Relaxed crystal structures

Y4CuSe3 (I4/mmm), relaxed in r2SCAN+rVV10:
{"group": "I4/mmm", "cell": {"a": 5.743, "c": 11.44}, "sites": [["Y", "4c", 0, 0.5, 0], ["Y", "4e", 0, 0, 0.2448], ["Cu", "2a", 0, 0, 0], ["Se", "2b", 0, 0, 0.5], ["Se", "4d", 0, 0.5, 0.25]]}

YCuSe2 (P2/m), relaxed in r2SCAN+rVV10:
{"group": "P2/m", "cell": {"a": 7.004, "b": 4.05, "c": 6.411, "beta": 88.99}, "sites": [["Y", "1a", 0, 0, 0], ["Y", "1e", 0.5, 0.5, 0], ["Se", "2m", 0.3277, 0, 0.2541], ["Se", "2n", 0.8313, 0.5, 0.2586], ["Cu", "2m", 0.3387, 0, 0.6353]]}

Y2CuO2Cl3 (P3m1), relaxed in r2SCAN+rVV10:
{"group": "P3m1", "cell": {"a": 3.808, "c": 12.384}, "sites": [["Y", "1a", 0, 0, 0], ["Y", "1b", "1/3", "2/3", 0.2287], ["Cu", "1c", "2/3", "1/3", 0.6145], ["O", "1a", 0, 0, 0.1825], ["O", "1b", "1/3", "2/3", 0.0462], ["Cl", "1a", 0, 0, 0.6145], ["Cl", "1c", "2/3", "1/3", 0.3674], ["Cl", "1c", "2/3", "1/3", 0.8614]]}

Y2CuO2BrCl2 (Pm), no spin, relaxed in r2SCAN+rVV10:
{"group": "Pm", "cell": {"a": 6.608, "b": 3.841, "c": 12.556, "beta": 90.12}, "sites": [["Y", "1a", 0.3333, 0, 0.1115], ["Y", "1b", 0.8303, 0.5, 0.111], ["Y", "1a", 0.6651, 0, 0.8865], ["Y", "1b", 0.1626, 0.5, 0.8873], ["O", "1a", 0.6671, 0, 0.0655], ["O", "1b", 0.1635, 0.5, 0.0666], ["O", "1a", 0.3324, 0, 0.9322], ["O", "1b", 0.8282, 0.5, 0.9316], ["Cl", "1a", -0.0034, 0, 0.2498], ["Cl", "1b", 0.5003, 0.5, 0.2447], ["Cl", "1a", -0.0005, 0, 0.7534], ["Cl", "1b", 0.4942, 0.5, 0.7479], ["Br", "1a", 0.363, 0, 0.476], ["Br", "1b", 0.861, 0.5, 0.5212], ["Cu", "1a", 0.0097, 0, 0.449], ["Cu", "1b", 0.5078, 0.5, 0.5515]]}

Y2CuO2Br3 (Pm), relaxed in r2SCAN+rVV10:
{"group": "Pm", "cell": {"a": 6.661, "b": 3.868, "c": 13.136, "beta": 89.94}, "sites": [["Y", "1a", 0.3345, 0, 0.1055], ["Y", "1b", 0.8317, 0.5, 0.1052], ["Y", "1a", 0.6677, 0, 0.8914], ["Y", "1b", 0.1654, 0.5, 0.892], ["O", "1a", 0.6684, 0, 0.0626], ["O", "1b", 0.1652, 0.5, 0.0634], ["O", "1a", 0.3346, 0, 0.9343], ["O", "1b", 0.8311, 0.5, 0.934], ["Br", "1a", -0.0022, 0, 0.2525], ["Br", "1b", 0.5002, 0.5, 0.2486], ["Br", "1a", 0.0024, 0, 0.7486], ["Br", "1b", 0.4985, 0.5, 0.7446], ["Br", "1a", 0.3598, 0, 0.4797], ["Br", "1b", 0.8611, 0.5, 0.5182], ["Cu", "1a", 0.01, 0, 0.452], ["Cu", "1b", 0.5113, 0.5, 0.5438]]}

Y2CuO2Br3 (P21/m), relaxed in r2SCAN+rVV10:
{"group": "P2_1/m", "cell": {"a": 7.639, "b": 3.854, "c": 11.904, "beta": 98.83}, "sites": [["Y", "2e", 0.15, 0.75, 0.0951], ["Y", "2e", 0.6455, 0.75, 0.0962], ["O", "2e", 0.875, 0.75, 0.0009], ["O", "2e", 0.3747, 0.75, -0.0017], ["Br", "2e", 0.93, 0.25, 0.234], ["Br", "2e", 0.4317, 0.25, 0.2337], ["Br", "2e", 0.2423, 0.75, 0.4744], ["Cu", "2e", 0.0509, 0.25, 0.4517]]}

Y2CuO2Cl3 (P21/m), relaxed in r2SCAN+rVV10:
{"group": "P2_1/m", "cell": {"a": 7.574, "b": 3.808, "c": 10.922, "beta": 97.36}, "sites": [["Y", "2e", 0.1468, 0.75, 0.1063], ["Y", "2e", 0.6419, 0.75, 0.1048], ["O", "2e", 0.8755, 0.75, -0.0006], ["O", "2e", 0.3741, 0.75, 0.0001], ["Cl", "2e", 0.9094, 0.25, 0.2365], ["Cl", "2e", 0.4276, 0.25, 0.2373], ["Cl", "2e", 0.2176, 0.75, 0.4482], ["Cu", "2e", 0.0578, 0.25, 0.4474]]}

Y2CuO2Cl3 (P21/m), no spin, relaxed in r2SCAN+rVV10:
{"group": "P2_1/m", "cell": {"a": 6.539, "b": 3.815, "c": 12.463, "beta": 99.99}, "sites": [["Y", "2e", 0.9561, 0.75, 0.1157], ["Y", "2e", 0.4535, 0.25, 0.1157], ["O", "2e", 0.6067, 0.75, 0.0689], ["O", "2e", 0.1036, 0.25, 0.0687], ["Cl", "2e", 0.8349, 0.25, 0.2575], ["Cl", "2e", 0.3347, 0.75, 0.2546], ["Cl", "2e", 0.7323, 0.75, 0.5052], ["Cu", "2e", 0.8848, 0.25, 0.471]]}

Y2CuO2I3 (P21/m), no spin, relaxed in r2SCAN+rVV10:
{"group": "P2_1/m", "cell": {"a": 7.833, "b": 3.967, "c": 12.915, "beta": 98.9}, "sites": [["Y", "2e", 0.1482, 0.75, 0.0839], ["Y", "2e", 0.6447, 0.75, 0.085], ["O", "2e", 0.8752, 0.75, 0.0008], ["O", "2e", 0.3745, 0.75, -0.0017], ["I", "2e", 0.9343, 0.25, 0.2333], ["I", "2e", 0.4337, 0.25, 0.2308], ["I", "2e", 0.255, 0.75, 0.4786], ["Cu", "2e", 0.0429, 0.25, 0.453]]}

Y2CuO2I3 (P21/m), relaxed in r2SCAN+rVV10:
{"group": "P2_1/m", "cell": {"a": 7.833, "b": 3.967, "c": 12.916, "beta": 98.91}, "sites": [["Y", "2e", 0.1482, 0.75, 0.0839], ["Y", "2e", 0.6447, 0.75, 0.085], ["O", "2e", 0.8752, 0.75, 0.0008], ["O", "2e", 0.3745, 0.75, -0.0018], ["I", "2e", 0.9342, 0.25, 0.2333], ["I", "2e", 0.4338, 0.25, 0.2308], ["I", "2e", 0.2549, 0.75, 0.4783], ["Cu", "2e", 0.0429, 0.25, 0.453]]}

Y2CuO2I3 (P4/nmm), relaxed in r2SCAN+rVV10:
{"group": "P4/nmm", "origin": 2, "cell": {"a": 3.937, "c": 24.949}, "sites": [["Cu", "2a", 0.75, 0.25, 0], ["I", "2c", 0.25, 0.25, 0.0702], ["I", "2c", 0.25, 0.25, 0.8028], ["Y", "2c", 0.25, 0.25, 0.273], ["O", "4f", 0.75, 0.25, 0.3163], ["Y", "2c", 0.25, 0.25, 0.6405], ["I", "2c", 0.25, 0.25, 0.4352]]}

Y2CuO2I3 (Pm), relaxed in r2SCAN+rVV10:
{"group": "Pm", "cell": {"a": 7.806, "b": 3.966, "c": 13.062, "beta": 98.83}, "sites": [["Y", "1b", 0.271, 0.5, 0.084], ["Y", "1b", 0.7699, 0.5, 0.0827], ["Y", "1a", 0.9797, 0, 0.9161], ["Y", "1a", 0.4754, 0, 0.9158], ["O", "1b", -0.0014, 0.5, -0.002], ["O", "1b", 0.4982, 0.5, -0.0023], ["O", "1a", 0.2492, 0, 0.0004], ["O", "1a", 0.7484, 0, -0.0022], ["I", "1a", 0.0573, 0, 0.2283], ["I", "1a", 0.5579, 0, 0.228], ["I", "1b", 0.1891, 0.5, 0.7685], ["I", "1b", 0.6892, 0.5, 0.7679], ["I", "1a", 0.3848, 0, 0.5141], ["I", "1b", 0.8649, 0.5, 0.4795], ["Cu", "1a", 0.0647, 0, 0.5119], ["Cu", "1b", 0.5873, 0.5, 0.5609]]}
